Relaxed structures from a DFT study of the reaction O-H* + ZrCl4 → O-ZrCl3* + HCl (first ligand exchange) on hydroxylated wurtzite ZnO(10-10), with 3.0 terminal OH, 3.0 bridging OH and 3.0 H2O per nm²

They can include metastable forms and reference structures, such as a clean host or a free molecule. Learned potentials proposed many of the starting structures, and made any amorphous part.

A slab (Cl4H32O80Zn64Zr), relaxed in r2SCAN+rVV10 with the first 88 atoms held:
181
Lattice="12.9027 0 0 0 10.3924 0 0 0 30" pbc="T T F"
H 1.854 4.167 6.003
H 8.318 4.17 6.008
H 1.847 9.373 6
H 8.319 9.37 6.008
H 6.069 4.037 6.57
H 12.515 4.037 6.569
H 6.075 9.238 6.571
H 12.517 9.236 6.568
O 1.286 4.003 6.761
O 5.088 4.026 6.765
O 7.744 4.007 6.762
O 11.533 4.026 6.764
O 1.282 9.206 6.76
O 5.092 9.226 6.764
O 7.747 9.205 6.763
O 11.533 9.224 6.76
H 4.942 3.122 7.176
H 11.389 3.121 7.174
H 4.946 8.321 7.171
H 11.388 8.32 7.169
H 1.544 2.453 7.562
H 7.999 2.456 7.565
H 1.546 7.647 7.561
H 8.002 7.651 7.565
O 4.84 1.925 8.349
O 11.291 1.925 8.347
Zn 1.596 5.087 8.326
Zn 8.048 5.091 8.327
O 4.841 7.121 8.347
O 11.292 7.121 8.347
Zn 1.595 10.286 8.326
Zn 8.048 10.287 8.33
Zn 4.858 0.016 8.387
Zn 11.307 0.016 8.384
O 1.598 1.899 8.387
O 8.049 1.902 8.389
Zn 4.857 5.212 8.388
Zn 11.308 5.212 8.388
O 1.599 7.095 8.386
O 8.051 7.097 8.39
Zn 3.285 2.573 9.286
Zn 6.37 2.577 9.334
Zn 9.738 2.574 9.289
Zn 12.822 2.575 9.333
O 3.223 4.545 9.29
O 9.675 4.546 9.292
Zn 3.287 7.769 9.285
Zn 6.372 7.772 9.333
Zn 9.739 7.77 9.288
Zn 12.823 7.772 9.332
O 3.223 9.742 9.289
O 9.676 9.742 9.292
O 0.008 4.541 9.365
O 6.46 4.542 9.366
O 0.007 9.737 9.365
O 6.46 9.737 9.367
O 3.217 1.942 11.145
O 9.669 1.943 11.146
O 3.217 7.139 11.144
O 9.669 7.139 11.147
O 0 1.941 11.18
O 6.451 1.942 11.181
Zn 0.002 5.164 11.217
Zn 3.221 5.161 11.169
Zn 6.453 5.164 11.218
Zn 9.673 5.161 11.171
O 0 7.138 11.18
O 6.451 7.138 11.181
Zn 0.001 10.359 11.217
Zn 3.221 10.357 11.169
Zn 6.452 10.36 11.218
Zn 9.673 10.357 11.171
Zn 1.617 2.58 12.08
Zn 4.825 2.575 12.082
Zn 8.068 2.58 12.08
Zn 11.278 2.576 12.082
O 1.624 4.546 12.136
O 4.824 4.545 12.131
O 8.075 4.546 12.136
O 11.277 4.545 12.132
Zn 1.617 7.776 12.079
Zn 4.826 7.771 12.081
Zn 8.068 7.777 12.08
Zn 11.279 7.772 12.082
O 1.623 9.742 12.136
O 4.824 9.74 12.131
O 8.075 9.743 12.136
O 11.276 9.74 12.132
Zn 1.592 0.003 13.983
O 1.59 1.973 13.956
O 4.835 1.96 13.957
O 8.057 1.963 13.952
O 11.293 1.962 13.957
Zn 1.595 5.195 13.981
Zn 4.829 5.189 13.973
Zn 8.068 5.191 13.98
Zn 11.296 5.193 13.983
O 1.601 7.162 13.957
O 4.836 7.157 13.953
O 8.064 7.159 13.955
O 11.3 7.166 13.971
Zn 4.838 10.38 13.985
Zn 8.078 10.386 13.991
Zn 11.292 10.379 13.989
Zn 3.214 2.574 14.886
Zn 6.45 2.552 14.918
Zn 9.67 2.586 14.887
Zn 12.893 2.584 14.926
O 6.445 4.533 14.882
O 0 4.566 14.944
O 3.213 4.55 14.891
O 9.679 4.564 14.903
Zn 0.01 7.783 14.935
Zn 3.22 7.797 14.885
Zn 6.449 7.795 14.89
Zn 9.672 7.78 14.905
O 0 9.761 14.941
O 3.206 9.764 14.884
O 6.461 9.765 14.909
O 9.681 9.751 14.92
O 3.2 1.971 16.74
O 9.663 1.978 16.733
Zn 3.194 5.237 16.697
Zn 6.447 5.206 16.693
Zn 9.74 5.187 16.749
O 6.458 7.144 16.743
O 3.224 7.168 16.73
Zn 3.27 10.388 16.735
Zn 9.765 0.018 16.769
Zn 12.837 0.008 16.802
O 6.445 1.952 16.798
O 12.888 1.985 16.806
Zn 12.839 5.197 16.801
O 0.029 7.165 16.819
O 9.665 7.153 16.77
Zn 6.396 10.362 16.788
O 4.807 4.462 17.592
O 8.063 4.471 17.614
O 4.812 9.721 17.645
Zn 11.254 2.637 17.732
O 1.617 4.518 17.721
Zn 4.852 7.827 17.741
Zn 11.281 7.843 17.685
O 1.611 9.713 17.712
O 8.092 9.707 17.668
O 11.295 9.739 17.746
Zn 1.611 2.512 17.789
Zn 4.83 2.483 17.765
Zn 8.057 2.478 17.818
O 11.279 4.564 17.761
Zn 1.657 7.718 17.82
Zn 8.043 7.73 17.76
H 4.861 4.957 18.448
H 8.004 4.956 18.473
H 1.695 5.081 18.546
H 8.115 10.219 18.524
H 1.661 10.283 18.53
H 11.176 5.632 18.819
H 4.706 0.445 19.011
H 11.201 0.572 18.971
O 4.83 6.559 19.235
O 1.885 1.399 19.33
O 8.429 1.37 19.323
O 11.028 1.476 19.349
O 7.921 6.547 19.302
O 2.047 6.561 19.304
O 11.035 6.56 19.273
O 4.527 1.359 19.361
H 10.029 1.459 19.526
H 3.878 6.526 19.495
H 3.544 1.373 19.551
H 8.751 6.564 19.8
H 7.888 1.539 20.102
H 1.341 1.566 20.105
H 11.563 6.6 20.076
H 1.786 6.79 20.2
Cl 6.339 4.051 20.334
Cl 6.394 8.955 20.473
Zr 6.292 6.523 20.841
Cl 8.125 6.407 22.392
Cl 4.458 6.47 22.364

A slab (Cl4H32O80Zn64Zr), relaxed in r2SCAN+rVV10 with the first 88 atoms held:
181
Lattice="12.9027 0 0 0 10.3924 0 0 0 30" pbc="T T F"
H 1.854 4.167 6.003
H 8.318 4.17 6.008
H 1.847 9.373 6
H 8.319 9.37 6.008
H 6.069 4.037 6.57
H 12.515 4.037 6.569
H 6.075 9.238 6.571
H 12.517 9.236 6.568
O 1.286 4.003 6.761
O 5.088 4.026 6.765
O 7.744 4.007 6.762
O 11.533 4.026 6.764
O 1.282 9.206 6.76
O 5.092 9.226 6.764
O 7.747 9.205 6.763
O 11.533 9.224 6.76
H 4.942 3.122 7.176
H 11.389 3.121 7.174
H 4.946 8.321 7.171
H 11.388 8.32 7.169
H 1.544 2.453 7.562
H 7.999 2.456 7.565
H 1.546 7.647 7.561
H 8.002 7.651 7.565
O 4.84 1.925 8.349
O 11.291 1.925 8.347
Zn 1.596 5.087 8.326
Zn 8.048 5.091 8.327
O 4.841 7.121 8.347
O 11.292 7.121 8.347
Zn 1.595 10.286 8.326
Zn 8.048 10.287 8.33
Zn 4.858 0.016 8.387
Zn 11.307 0.016 8.384
O 1.598 1.899 8.387
O 8.049 1.902 8.389
Zn 4.857 5.212 8.388
Zn 11.308 5.212 8.388
O 1.599 7.095 8.386
O 8.051 7.097 8.39
Zn 3.285 2.573 9.286
Zn 6.37 2.577 9.334
Zn 9.738 2.574 9.289
Zn 12.822 2.575 9.333
O 3.223 4.545 9.29
O 9.675 4.546 9.292
Zn 3.287 7.769 9.285
Zn 6.372 7.772 9.333
Zn 9.739 7.77 9.288
Zn 12.823 7.772 9.332
O 3.223 9.742 9.289
O 9.676 9.742 9.292
O 0.008 4.541 9.365
O 6.46 4.542 9.366
O 0.007 9.737 9.365
O 6.46 9.737 9.367
O 3.217 1.942 11.145
O 9.669 1.943 11.146
O 3.217 7.139 11.144
O 9.669 7.139 11.147
O 0 1.941 11.18
O 6.451 1.942 11.181
Zn 0.002 5.164 11.217
Zn 3.221 5.161 11.169
Zn 6.453 5.164 11.218
Zn 9.673 5.161 11.171
O 0 7.138 11.18
O 6.451 7.138 11.181
Zn 0.001 10.359 11.217
Zn 3.221 10.357 11.169
Zn 6.452 10.36 11.218
Zn 9.673 10.357 11.171
Zn 1.617 2.58 12.08
Zn 4.825 2.575 12.082
Zn 8.068 2.58 12.08
Zn 11.278 2.576 12.082
O 1.624 4.546 12.136
O 4.824 4.545 12.131
O 8.075 4.546 12.136
O 11.277 4.545 12.132
Zn 1.617 7.776 12.079
Zn 4.826 7.771 12.081
Zn 8.068 7.777 12.08
Zn 11.279 7.772 12.082
O 1.623 9.742 12.136
O 4.824 9.74 12.131
O 8.075 9.743 12.136
O 11.276 9.74 12.132
Zn 1.586 0.003 13.982
O 1.586 1.973 13.956
O 4.834 1.957 13.959
O 8.059 1.966 13.953
O 11.289 1.962 13.957
Zn 1.599 5.193 13.982
Zn 4.829 5.189 13.974
Zn 8.069 5.194 13.979
Zn 11.296 5.195 13.982
O 1.601 7.159 13.957
O 4.837 7.157 13.953
O 8.066 7.16 13.955
O 11.3 7.167 13.972
Zn 4.836 10.373 13.992
Zn 8.082 10.388 13.989
Zn 11.291 10.379 13.988
Zn 6.45 2.548 14.916
Zn 3.212 2.563 14.885
Zn 9.669 2.589 14.887
Zn 12.889 2.588 14.919
O 3.215 4.54 14.89
O 6.449 4.527 14.877
O -0.001 4.569 14.945
O 9.679 4.567 14.908
Zn 0.012 7.781 14.936
Zn 3.221 7.803 14.886
Zn 6.448 7.808 14.886
Zn 9.672 7.781 14.904
O 3.195 9.766 14.878
O 6.47 9.774 14.905
O 9.683 9.752 14.925
O 12.899 9.76 14.943
O 3.186 1.959 16.745
O 9.66 1.982 16.735
Zn 3.202 5.23 16.694
Zn 6.456 5.209 16.682
O 6.468 7.142 16.732
O 3.218 7.158 16.726
Zn 3.266 10.372 16.748
Zn 9.764 0.022 16.772
Zn 12.834 0.005 16.801
O 6.445 1.96 16.806
O 12.878 1.983 16.797
Zn 9.74 5.19 16.753
Zn 12.841 5.203 16.8
O 0.028 7.17 16.824
O 9.668 7.156 16.772
Zn 6.392 10.364 16.801
O 4.825 4.475 17.58
O 8.064 4.479 17.632
O 4.812 9.702 17.58
Zn 4.814 2.458 17.725
Zn 11.253 2.642 17.728
O 1.618 4.52 17.717
Zn 8.043 7.735 17.744
Zn 4.852 7.831 17.723
Zn 11.281 7.848 17.688
O 1.599 9.711 17.723
O 8.094 9.714 17.679
Zn 1.594 2.514 17.776
Zn 8.059 2.48 17.82
O 11.281 4.569 17.765
Zn 1.663 7.714 17.823
O 11.292 9.744 17.753
H 4.876 4.962 18.437
H 7.994 4.953 18.492
H 1.701 5.079 18.544
H 8.116 10.218 18.537
H 1.663 10.271 18.543
H 11.172 5.634 18.818
H 11.211 0.575 18.963
O 4.856 6.578 19.24
O 8.454 1.393 19.335
O 11.049 1.48 19.348
O 2.065 6.556 19.305
O 7.892 6.601 19.325
O 11.026 6.562 19.275
O 1.843 1.439 19.353
H 10.05 1.469 19.529
H 3.902 6.54 19.494
O 4.358 1.944 19.56
H 3.373 1.734 19.674
H 8.73 6.6 19.811
H 1.221 1.575 20.074
H 7.928 1.567 20.123
H 11.553 6.602 20.079
H 4.674 2.564 20.236
H 1.81 6.79 20.202
Cl 6.403 4.087 20.427
Cl 6.343 9.033 20.539
Zr 6.284 6.627 20.862
Cl 4.422 6.461 22.352
Cl 8.109 6.497 22.424

A slab (Cl4H32O80Zn64Zr), relaxed in r2SCAN+rVV10 with the first 88 atoms held:
181
Lattice="12.9027 0 0 0 10.3924 0 0 0 30" pbc="T T F"
H 1.854 4.167 6.003
H 8.318 4.17 6.008
H 1.847 9.373 6
H 8.319 9.37 6.008
H 6.069 4.037 6.57
H 12.515 4.037 6.569
H 6.075 9.238 6.571
H 12.517 9.236 6.568
O 1.286 4.003 6.761
O 5.088 4.026 6.765
O 7.744 4.007 6.762
O 11.533 4.026 6.764
O 1.282 9.206 6.76
O 5.092 9.226 6.764
O 7.747 9.205 6.763
O 11.533 9.224 6.76
H 4.942 3.122 7.176
H 11.389 3.121 7.174
H 4.946 8.321 7.171
H 11.388 8.32 7.169
H 1.544 2.453 7.562
H 7.999 2.456 7.565
H 1.546 7.647 7.561
H 8.002 7.651 7.565
O 4.84 1.925 8.349
O 11.291 1.925 8.347
Zn 1.596 5.087 8.326
Zn 8.048 5.091 8.327
O 4.841 7.121 8.347
O 11.292 7.121 8.347
Zn 1.595 10.286 8.326
Zn 8.048 10.287 8.33
Zn 4.858 0.016 8.387
Zn 11.307 0.016 8.384
O 1.598 1.899 8.387
O 8.049 1.902 8.389
Zn 4.857 5.212 8.388
Zn 11.308 5.212 8.388
O 1.599 7.095 8.386
O 8.051 7.097 8.39
Zn 3.285 2.573 9.286
Zn 6.37 2.577 9.334
Zn 9.738 2.574 9.289
Zn 12.822 2.575 9.333
O 3.223 4.545 9.29
O 9.675 4.546 9.292
Zn 3.287 7.769 9.285
Zn 6.372 7.772 9.333
Zn 9.739 7.77 9.288
Zn 12.823 7.772 9.332
O 3.223 9.742 9.289
O 9.676 9.742 9.292
O 0.008 4.541 9.365
O 6.46 4.542 9.366
O 0.007 9.737 9.365
O 6.46 9.737 9.367
O 3.217 1.942 11.145
O 9.669 1.943 11.146
O 3.217 7.139 11.144
O 9.669 7.139 11.147
O 0 1.941 11.18
O 6.451 1.942 11.181
Zn 0.002 5.164 11.217
Zn 3.221 5.161 11.169
Zn 6.453 5.164 11.218
Zn 9.673 5.161 11.171
O 0 7.138 11.18
O 6.451 7.138 11.181
Zn 0.001 10.359 11.217
Zn 3.221 10.357 11.169
Zn 6.452 10.36 11.218
Zn 9.673 10.357 11.171
Zn 1.617 2.58 12.08
Zn 4.825 2.575 12.082
Zn 8.068 2.58 12.08
Zn 11.278 2.576 12.082
O 1.624 4.546 12.136
O 4.824 4.545 12.131
O 8.075 4.546 12.136
O 11.277 4.545 12.132
Zn 1.617 7.776 12.079
Zn 4.826 7.771 12.081
Zn 8.068 7.777 12.08
Zn 11.279 7.772 12.082
O 1.623 9.742 12.136
O 4.824 9.74 12.131
O 8.075 9.743 12.136
O 11.276 9.74 12.132
O 8.055 1.971 13.948
O 11.287 1.959 13.95
Zn 8.074 0.003 13.981
O 1.605 1.961 13.958
O 4.835 1.967 13.961
Zn 1.603 5.188 13.984
Zn 4.83 5.193 13.975
Zn 8.071 5.198 13.978
Zn 11.29 5.185 13.984
O 1.611 7.157 13.962
O 4.833 7.161 13.966
O 8.052 7.162 13.951
O 11.295 7.155 13.959
Zn 1.605 10.377 14
Zn 4.828 10.384 13.985
Zn 11.293 10.377 13.989
Zn 3.215 2.553 14.904
Zn 6.452 2.586 14.893
Zn 9.674 2.588 14.88
Zn 12.892 2.565 14.914
O 0.001 4.548 14.917
O 3.223 4.536 14.904
O 6.45 4.567 14.912
O 9.668 4.562 14.911
Zn 0.001 7.781 14.925
Zn 3.215 7.805 14.9
Zn 6.451 7.797 14.899
Zn 9.672 7.782 14.886
O 3.227 9.77 14.922
O 6.458 9.767 14.897
O 9.67 9.752 14.902
O 12.896 9.751 14.917
Zn 6.413 0.004 16.744
Zn 9.766 0.008 16.748
O 9.655 1.972 16.723
Zn 3.208 5.234 16.7
Zn 6.487 5.261 16.717
O 9.649 7.147 16.731
O 3.217 1.96 16.784
O 6.455 1.988 16.767
O 12.884 1.952 16.779
Zn 9.753 5.187 16.762
Zn 12.801 5.191 16.768
O 0.003 7.142 16.795
O 3.221 7.16 16.764
O 6.463 7.197 16.783
Zn 3.21 10.338 16.823
Zn 12.88 10.341 16.822
O 1.601 4.488 17.646
O 4.858 4.496 17.613
Zn 1.597 2.503 17.731
Zn 4.826 2.517 17.724
Zn 11.271 2.604 17.724
O 8.054 4.525 17.719
O 11.279 4.52 17.733
Zn 11.271 7.83 17.69
Zn 4.819 7.867 17.719
O 1.601 9.729 17.702
O 8.071 9.733 17.683
O 11.275 9.728 17.719
O 4.86 9.773 17.698
Zn 8.074 2.507 17.767
Zn 8.087 7.746 17.789
Zn 1.616 7.822 17.757
H 1.659 4.925 18.523
H 4.79 4.969 18.474
H 8.105 5.074 18.548
H 8.118 10.312 18.5
H 1.547 0.332 18.858
H 4.919 0.385 18.855
H 11.19 5.708 18.886
H 11.18 0.544 18.966
O 1.419 1.273 19.271
O 5.049 1.312 19.3
O 8.353 1.399 19.308
O 10.996 1.45 19.337
O 4.747 6.628 19.255
O 8.345 6.635 19.34
O 11.063 6.617 19.298
O 1.732 6.662 19.374
H 10.013 1.441 19.524
H 10.091 6.639 19.512
H 5.595 6.621 19.72
H 0.892 6.696 19.855
H 7.74 1.519 20.038
H 4.463 1.392 20.061
H 1.789 1.339 20.156
H 7.964 6.874 20.191
Cl 3.26 4.051 20.34
Cl 3.307 9.018 20.758
Zr 3.294 6.568 20.903
Cl 5.299 6.363 22.231
Cl 1.612 6.353 22.563

A slab (Cl4H32O80Zn64Zr), relaxed in r2SCAN+rVV10 with the first 88 atoms held:
181
Lattice="12.9027 0 0 0 10.3924 0 0 0 30" pbc="T T F"
H 1.854 4.167 6.003
H 8.318 4.17 6.008
H 1.847 9.373 6
H 8.319 9.37 6.009
H 6.069 4.037 6.57
H 12.515 4.037 6.569
H 6.075 9.238 6.571
H 12.516 9.236 6.568
O 1.286 4.004 6.761
O 5.088 4.026 6.765
O 7.744 4.007 6.762
O 11.533 4.026 6.764
O 1.282 9.206 6.76
O 5.092 9.226 6.764
O 7.748 9.205 6.763
O 11.533 9.224 6.76
H 4.942 3.122 7.176
H 11.389 3.121 7.174
H 4.946 8.321 7.171
H 11.388 8.32 7.169
H 1.544 2.453 7.562
H 7.999 2.456 7.565
H 1.546 7.647 7.561
H 8.002 7.651 7.565
O 4.84 1.925 8.349
O 11.291 1.925 8.347
Zn 1.596 5.087 8.326
Zn 8.048 5.091 8.327
O 4.842 7.121 8.347
O 11.292 7.121 8.347
Zn 1.596 10.286 8.326
Zn 8.048 10.287 8.33
Zn 4.858 0.016 8.388
Zn 11.308 0.016 8.384
O 1.598 1.9 8.387
O 8.049 1.902 8.39
Zn 4.858 5.212 8.388
Zn 11.308 5.212 8.388
O 1.599 7.095 8.386
O 8.051 7.097 8.39
Zn 3.285 2.573 9.286
Zn 6.37 2.577 9.334
Zn 9.738 2.574 9.288
Zn 12.822 2.575 9.333
O 3.223 4.545 9.29
O 9.675 4.546 9.292
Zn 3.287 7.769 9.285
Zn 6.372 7.772 9.333
Zn 9.739 7.77 9.288
Zn 12.823 7.772 9.332
O 3.223 9.742 9.289
O 9.676 9.742 9.292
O 0.008 4.541 9.365
O 6.46 4.542 9.366
O 0.007 9.737 9.365
O 6.46 9.737 9.367
O 3.217 1.942 11.145
O 9.669 1.943 11.146
O 3.217 7.139 11.144
O 9.669 7.139 11.147
O 0 1.941 11.18
O 6.451 1.942 11.182
Zn 0.002 5.164 11.217
Zn 3.221 5.161 11.169
Zn 6.453 5.164 11.218
Zn 9.673 5.161 11.171
O 0 7.138 11.18
O 6.451 7.138 11.181
Zn 0.001 10.359 11.217
Zn 3.221 10.357 11.169
Zn 6.452 10.36 11.218
Zn 9.673 10.357 11.171
Zn 1.617 2.58 12.08
Zn 4.825 2.576 12.082
Zn 8.068 2.58 12.08
Zn 11.278 2.576 12.082
O 1.624 4.546 12.136
O 4.824 4.545 12.131
O 8.075 4.546 12.136
O 11.277 4.545 12.132
Zn 1.617 7.776 12.079
Zn 4.826 7.771 12.081
Zn 8.068 7.777 12.08
Zn 11.279 7.772 12.082
O 1.624 9.742 12.136
O 4.824 9.74 12.131
O 8.075 9.743 12.136
O 11.276 9.74 12.132
Zn 8.075 0.003 13.982
O 1.594 1.962 13.95
O 4.84 1.961 13.956
O 8.053 1.972 13.953
O 11.291 1.962 13.956
Zn 1.6 5.192 13.982
Zn 4.84 5.194 13.976
Zn 8.066 5.195 13.981
Zn 11.287 5.185 13.986
O 1.607 7.16 13.96
O 4.839 7.162 13.966
O 8.05 7.161 13.952
O 11.293 7.157 13.96
Zn 1.603 10.384 13.99
Zn 4.835 10.378 13.985
Zn 11.294 10.38 13.986
Zn 3.211 2.571 14.875
Zn 6.448 2.574 14.911
Zn 9.672 2.587 14.884
Zn 12.898 2.577 14.924
O 0 4.558 14.922
O 3.224 4.551 14.894
O 6.451 4.556 14.919
O 9.667 4.562 14.913
Zn -0.001 7.777 14.921
Zn 3.219 7.783 14.903
Zn 6.453 7.798 14.913
Zn 9.667 7.782 14.886
O 3.217 9.75 14.899
O 0 9.752 14.926
O 6.464 9.769 14.904
O 9.675 9.754 14.907
O 3.203 1.961 16.722
O 9.652 1.969 16.729
Zn 3.207 5.205 16.709
Zn 6.476 5.242 16.73
O 9.651 7.154 16.733
Zn 9.757 0.005 16.755
O 6.449 1.983 16.793
O 12.89 1.963 16.792
Zn 9.746 5.193 16.763
Zn 12.814 5.188 16.78
O 3.209 7.144 16.768
O 0.005 7.153 16.796
O 6.466 7.18 16.786
Zn 3.284 10.377 16.756
Zn 6.415 10.39 16.764
Zn 12.836 10.384 16.794
O 4.849 4.477 17.625
Zn 4.801 2.494 17.732
Zn 11.267 2.62 17.718
O 1.6 4.473 17.655
O 8.058 4.526 17.728
O 11.276 4.531 17.732
Zn 4.817 7.843 17.747
Zn 11.268 7.828 17.695
O 1.612 9.706 17.675
O 4.856 9.735 17.655
O 8.078 9.727 17.699
O 11.282 9.729 17.724
Zn 1.612 2.47 17.805
Zn 8.073 2.509 17.783
Zn 1.621 7.737 17.78
Zn 8.079 7.733 17.795
H 1.657 4.903 18.536
H 4.785 4.97 18.48
H 1.676 10.259 18.52
H 8.121 10.295 18.521
H 8.111 5.08 18.555
H 11.181 0.539 18.944
H 11.194 5.715 18.893
H 4.744 0.454 18.968
O 4.748 6.584 19.248
O 1.908 1.307 19.278
O 4.611 1.369 19.343
O 8.362 1.409 19.326
O 11.02 1.447 19.328
O 8.367 6.637 19.349
O 11.073 6.625 19.305
O 1.677 6.642 19.398
H 10.04 1.449 19.531
H 10.101 6.648 19.527
H 3.639 1.382 19.574
H 5.579 6.599 19.744
H 0.845 6.694 19.889
H 1.447 1.487 20.103
H 7.805 1.559 20.095
H 7.961 6.862 20.192
Cl 3.226 4.133 20.421
Cl 3.293 8.997 20.612
Zr 3.278 6.578 20.933
Cl 5.308 6.475 22.237
Cl 1.596 6.488 22.603

A slab (Cl3H31O80Zn64Zr), relaxed in r2SCAN+rVV10 with the first 88 atoms held:
179
Lattice="12.9027 0 0 0 10.3924 0 0 0 30" pbc="T T F"
H 1.854 4.167 6.003
H 8.318 4.17 6.008
H 1.847 9.373 6
H 8.319 9.37 6.008
H 6.069 4.037 6.57
H 12.515 4.037 6.569
H 6.075 9.238 6.571
H 12.517 9.236 6.568
O 1.286 4.003 6.761
O 5.088 4.026 6.765
O 7.744 4.007 6.762
O 11.533 4.026 6.764
O 1.282 9.206 6.76
O 5.092 9.226 6.764
O 7.747 9.205 6.763
O 11.533 9.224 6.76
H 4.942 3.122 7.176
H 11.389 3.121 7.174
H 4.946 8.321 7.171
H 11.388 8.32 7.169
H 1.544 2.453 7.562
H 7.999 2.456 7.565
H 1.546 7.647 7.561
H 8.002 7.651 7.565
O 4.84 1.925 8.349
O 11.291 1.925 8.347
Zn 1.596 5.087 8.326
Zn 8.048 5.091 8.327
O 4.841 7.121 8.347
O 11.292 7.121 8.347
Zn 1.595 10.286 8.326
Zn 8.048 10.287 8.33
Zn 4.858 0.016 8.387
Zn 11.307 0.016 8.384
O 1.598 1.899 8.387
O 8.049 1.902 8.389
Zn 4.857 5.212 8.388
Zn 11.308 5.212 8.388
O 1.599 7.095 8.386
O 8.051 7.097 8.39
Zn 3.285 2.573 9.286
Zn 6.37 2.577 9.334
Zn 9.738 2.574 9.289
Zn 12.822 2.575 9.333
O 3.223 4.545 9.29
O 9.675 4.546 9.292
Zn 3.287 7.769 9.285
Zn 6.372 7.772 9.333
Zn 9.739 7.77 9.288
Zn 12.823 7.772 9.332
O 3.223 9.742 9.289
O 9.676 9.742 9.292
O 0.008 4.541 9.365
O 6.46 4.542 9.366
O 0.007 9.737 9.365
O 6.46 9.737 9.367
O 3.217 1.942 11.145
O 9.669 1.943 11.146
O 3.217 7.139 11.144
O 9.669 7.139 11.147
O 0 1.941 11.18
O 6.451 1.942 11.181
Zn 0.002 5.164 11.217
Zn 3.221 5.161 11.169
Zn 6.453 5.164 11.218
Zn 9.673 5.161 11.171
O 0 7.138 11.18
O 6.451 7.138 11.181
Zn 0.001 10.359 11.217
Zn 3.221 10.357 11.169
Zn 6.452 10.36 11.218
Zn 9.673 10.357 11.171
Zn 1.617 2.58 12.08
Zn 4.825 2.575 12.082
Zn 8.068 2.58 12.08
Zn 11.278 2.576 12.082
O 1.624 4.546 12.136
O 4.824 4.545 12.131
O 8.075 4.546 12.136
O 11.277 4.545 12.132
Zn 1.617 7.776 12.079
Zn 4.826 7.771 12.081
Zn 8.068 7.777 12.08
Zn 11.279 7.772 12.082
O 1.623 9.742 12.136
O 4.824 9.74 12.131
O 8.075 9.743 12.136
O 11.276 9.74 12.132
O 1.603 1.965 13.95
Zn 8.042 0.001 13.984
O 4.844 1.961 13.955
O 8.041 1.971 13.954
O 11.288 1.961 13.958
Zn 1.615 5.191 13.982
Zn 4.847 5.188 13.984
Zn 8.049 5.194 13.984
Zn 11.286 5.191 13.974
O 1.601 7.158 13.953
O 4.852 7.16 13.964
O 8.052 7.161 13.962
O 11.289 7.159 13.958
Zn 1.621 10.388 13.989
Zn 4.844 10.38 13.987
Zn 11.291 10.379 13.986
Zn 0.001 2.559 14.913
Zn 3.22 2.584 14.884
Zn 6.441 2.585 14.926
Zn 9.662 2.578 14.876
O 12.897 4.542 14.905
O 3.225 4.56 14.897
O 6.455 4.566 14.945
O 9.672 4.555 14.9
Zn 3.221 7.785 14.88
Zn 6.455 7.775 14.943
Zn 9.671 7.794 14.886
Zn 12.899 7.792 14.906
O 0.009 9.762 14.913
O 3.228 9.754 14.907
O 6.452 9.753 14.936
O 9.658 9.76 14.882
O 3.21 1.97 16.725
O 9.64 1.972 16.729
Zn 0.006 5.212 16.718
Zn 3.316 5.19 16.744
Zn 9.648 5.235 16.708
O 3.211 7.151 16.729
O 9.679 7.168 16.741
Zn 9.712 10.388 16.731
Zn 3.314 0.012 16.759
O 0.002 1.957 16.792
O 6.437 1.971 16.798
Zn 6.378 5.189 16.811
O 6.465 7.16 16.829
O 12.898 7.151 16.774
Zn 6.38 10.387 16.798
Zn 12.853 10.362 16.791
O 1.63 4.487 17.632
O 11.258 4.463 17.616
O 11.26 9.745 17.645
Zn 11.275 2.461 17.729
Zn 4.804 2.628 17.728
O 8.073 4.517 17.72
Zn 4.812 7.827 17.712
Zn 11.281 7.849 17.737
O 1.642 9.705 17.661
O 4.837 9.728 17.734
O 8.06 9.705 17.708
Zn 1.616 2.481 17.807
Zn 8.052 2.509 17.782
O 4.829 4.544 17.752
Zn 1.63 7.719 17.754
Zn 8.093 7.708 17.816
H 11.341 4.819 18.525
H 1.613 4.943 18.503
H 8.153 5.093 18.538
H 1.666 10.208 18.52
H 8.109 10.274 18.527
H 4.658 5.715 18.914
H 11.159 0.478 19.044
H 4.747 0.553 18.957
O 1.984 1.391 19.322
O 8.335 1.401 19.326
O 4.586 1.459 19.34
O 4.524 6.625 19.325
O 8.506 6.571 19.317
O 10.965 1.397 19.365
O 1.654 6.658 19.366
O 11.256 6.738 19.375
H 9.977 1.401 19.542
H 3.591 1.453 19.526
H 3.576 6.649 19.581
H 10.296 6.64 19.592
H 1.429 1.537 20.095
H 7.778 1.56 20.093
H 7.991 6.712 20.117
Cl 12.726 4.164 20.305
Zr 0.133 6.683 20.507
Cl 12.875 9.138 20.497
Cl 0.685 6.5 22.806
